Relaxed point defects in BiIr5Al6Zn6O24 (P-3m1)

Each is one defect in a periodic cell, named by the atoms that it adds and removes. Nearby atoms may have rearranged, and its site needn't be the most stable one. Unless it was free, the lattice is the bulk crystal's, which may come from another functional.

Bi in place of one O atom (Al18Bi4Ir15O71Zn18, charge -2, atomic moments summing to 0.7 μB), loosely relaxed in r2SCAN:
126
Lattice="8.7911 5.0756 0 0 10.1511 0 0 0 15.205" pbc="T T T"
Bi 0.092 0.242 0
Bi 2.893 4.883 0.008
Bi 7.907 8.763 0.607
Zn 2.894 8.404 0.748
Zn 5.898 13.552 0.748
Zn 1.543 2.51 0.784
O 0.032 6.806 1.503
O 2.951 6.598 1.608
O 7.462 14.439 1.602
O 4.379 4.204 1.718
O 5.819 6.678 1.661
O 1.43 9.342 1.669
O 5.866 11.771 1.707
O 4.397 9.28 1.781
O 1.724 4.187 1.908
O 0.13 1.513 1.965
O 2.961 11.807 1.998
Al 4.434 5.849 2.628
Al 1.513 5.876 2.615
Al 0.048 8.438 2.556
Al 7.357 11.085 2.57
Al 7.352 5.876 2.665
Al 5.723 8.338 2.668
Al 4.415 10.959 2.756
Al 3.06 3.356 2.879
Al 1.525 10.887 2.878
O 1.358 7.469 3.617
O 5.941 10.083 3.579
O 8.776 10.305 3.584
O 7.509 12.615 3.619
O 3.051 5.076 3.734
O 5.927 5.187 3.701
O 4.486 7.449 3.71
O 7.17 7.537 3.653
O 0.038 10.007 3.726
O 4.391 12.561 3.848
O 1.618 2.447 3.89
O 2.993 10.201 3.857
Zn 2.908 8.349 4.444
Zn 8.774 8.464 4.357
Zn 5.969 13.535 4.441
Ir 0.015 6.745 4.985
Ir 5.871 6.741 5.033
Ir 2.985 11.804 5.143
Zn 5.886 10.128 5.572
Zn 2.958 5.071 5.662
Zn 0.011 10.121 5.652
O 1.362 5.977 6.345
O 0.003 8.292 6.34
O 5.848 8.324 6.344
O 7.437 11.067 6.325
O 2.942 3.258 6.408
O 5.876 3.393 6.433
O 4.52 5.99 6.382
O 7.236 5.977 6.371
O 2.92 8.444 6.434
O 8.777 8.469 6.411
O 4.361 11.018 6.449
O 1.568 11.05 6.41
Ir 1.46 2.546 7.632
Ir 5.872 5.084 7.624
Ir 1.456 7.6 7.61
Ir 4.391 7.612 7.626
Ir 7.313 7.621 7.605
Ir 2.929 10.14 7.649
Ir 8.781 10.165 7.593
Ir 7.336 12.685 7.609
Ir 4.408 12.694 7.651
O 5.85 6.773 8.824
O 7.387 9.279 8.804
O 2.935 11.844 8.824
O 8.785 11.849 8.82
O 7.235 14.315 8.844
O 1.347 4.194 8.853
O 4.498 4.195 8.869
O 2.923 6.89 8.854
O 8.77 6.913 8.866
O 1.536 9.235 8.852
O 4.258 9.217 8.9
O 5.882 12.016 8.893
Zn 2.913 5.097 9.637
Zn 8.769 5.094 9.623
Zn 5.835 10.18 9.577
Ir 5.867 3.445 10.211
Ir 2.867 8.441 10.207
Ir 8.736 8.515 10.15
Zn 5.764 6.798 10.844
Zn 8.738 11.936 10.83
Zn 2.929 1.72 10.864
O 1.305 2.655 11.433
O 7.358 7.727 11.448
O 4.521 2.722 11.521
O 8.666 5.051 11.542
O 2.845 9.982 11.51
O 8.731 10.105 11.464
O 5.842 10.221 11.498
O 5.809 4.968 11.592
O 2.886 5.233 11.563
O 1.539 7.73 11.614
O 4.175 7.72 11.591
O 7.153 12.838 11.615
Al 1.386 4.306 12.494
Al 8.707 6.827 12.466
Al 4.33 9.373 12.506
Al 7.254 9.377 12.516
Al 4.355 4.334 12.57
Al 1.37 9.315 12.584
Al 5.804 11.911 12.567
Al 7.266 4.271 12.67
Al 2.876 6.834 12.694
O 1.289 0.82 13.32
O 2.886 3.571 13.319
O 8.72 8.525 13.339
O 4.338 11.053 13.29
O 5.743 8.664 13.443
O 7.368 5.928 13.535
O 1.498 5.9 13.624
O 7.115 11.013 13.57
O 5.796 3.441 13.729
O 4.282 5.94 13.656
O 2.86 8.509 13.731
O 8.733 13.685 13.672
Zn 2.811 1.774 14.144
Zn 5.911 6.939 14.43
Zn 8.698 11.823 14.49
Bi 5.499 10.259 15.191

Bi in place of one Zn atom (Al18Bi4Ir15O72Zn17, charge +1), loosely relaxed in r2SCAN:
126
Lattice="8.7911 5.0756 0 0 10.1511 0 0 0 15.205" pbc="T T T"
Zn 0.001 3.383 0.665
Zn 5.861 3.384 0.653
Zn 2.931 8.459 0.653
O 0.001 6.804 1.408
O 5.831 6.751 1.41
O 2.964 11.822 1.405
O 0.001 1.628 1.626
O 1.521 4.261 1.628
O 4.345 4.267 1.595
O 2.938 6.704 1.595
O 1.408 9.33 1.595
O 4.448 9.341 1.594
O 7.273 9.336 1.629
O 5.856 11.781 1.595
O 7.384 14.406 1.596
Al 2.991 3.371 2.525
Al 7.288 5.876 2.528
Al 1.485 5.979 2.525
Al 5.803 8.445 2.524
Al 1.508 10.951 2.522
Al 7.307 11.055 2.526
Al 4.393 5.919 2.566
Al 0.001 8.463 2.566
Al 4.401 10.994 2.566
O 1.727 2.386 3.502
O 0 5.376 3.507
O 7.068 7.464 3.511
O -0.001 0.02 3.571
O 2.914 5.066 3.571
O 5.839 5.233 3.592
O 4.522 7.515 3.592
O 1.318 7.554 3.592
O 5.876 10.142 3.571
O 2.954 10.308 3.59
O 4.271 12.592 3.591
O 7.475 12.63 3.592
Bi 0.005 3.384 4.366
Zn 5.862 3.383 4.354
Zn 2.932 8.459 4.353
Ir 0 6.792 4.986
Ir 5.839 6.754 4.989
Ir 2.953 11.829 4.985
Zn 2.95 5.087 5.576
Zn 0 10.128 5.576
Zn 5.841 10.162 5.576
O 1.582 0.921 6.344
O 2.922 3.244 6.343
O 1.34 5.983 6.344
O 4.516 5.991 6.345
O 7.21 5.997 6.344
O -0.001 8.317 6.345
O 5.867 8.321 6.345
O 4.272 11.067 6.343
O 7.45 11.06 6.345
O 5.859 3.383 6.374
O 2.931 8.459 6.374
O 8.787 8.458 6.632
Ir 5.856 5.072 7.61
Ir 1.466 7.62 7.609
Ir 4.389 7.612 7.611
Ir 2.936 10.144 7.612
Ir 4.402 12.685 7.611
Ir 7.322 12.695 7.612
Ir 1.487 2.525 7.681
Ir 7.3 7.6 7.683
Ir 8.789 10.176 7.683
O 5.808 6.736 8.845
O 0.001 6.827 8.843
O 2.981 11.813 8.843
O 1.355 4.166 8.918
O 4.517 4.154 8.877
O 7.201 4.162 8.878
O 2.926 6.909 8.878
O 8.79 6.894 8.918
O 1.591 9.236 8.878
O 4.275 9.231 8.878
O 7.436 9.24 8.92
O 5.864 11.984 8.878
Zn 2.951 5.087 9.645
Zn 0 10.127 9.645
Zn 5.841 10.162 9.646
Ir 0.001 3.383 10.247
Ir 2.932 8.46 10.232
Ir 5.86 13.533 10.232
Zn 0 6.781 10.874
Zn 5.849 6.759 10.874
Zn 2.942 11.835 10.874
O 1.33 2.615 11.617
O 0.001 4.918 11.616
O 5.859 4.908 11.616
O 2.934 5.076 11.626
O 1.609 7.698 11.616
O 4.25 7.693 11.617
O 7.462 7.691 11.617
O 2.934 9.984 11.616
O 0.001 10.148 11.626
O 5.86 10.151 11.627
O 4.541 12.768 11.616
O 7.183 12.774 11.616
Al 0.001 1.695 12.617
Al 1.462 4.227 12.616
Al 4.401 4.223 12.621
Al 7.319 4.228 12.62
Al 2.928 6.773 12.62
Al 1.473 9.303 12.62
Al 4.391 9.299 12.62
Al 7.331 9.302 12.617
Al 5.864 11.849 12.62
O 2.933 3.452 13.587
O 1.527 5.888 13.586
O 4.322 5.878 13.598
O 7.386 5.885 13.587
O 0.001 8.544 13.596
O 5.859 8.529 13.588
O 1.406 10.96 13.588
O 4.471 10.953 13.597
O 7.266 10.963 13.586
O 0.001 3.384 13.749
O 2.931 8.459 13.757
O 5.861 13.534 13.757
Zn 0.002 6.778 14.488
Zn 5.852 6.761 14.489
Zn 2.941 11.836 14.489
Bi 2.916 5.067 15.175
Bi 8.79 5.09 15.176
Bi 5.877 10.143 15.177
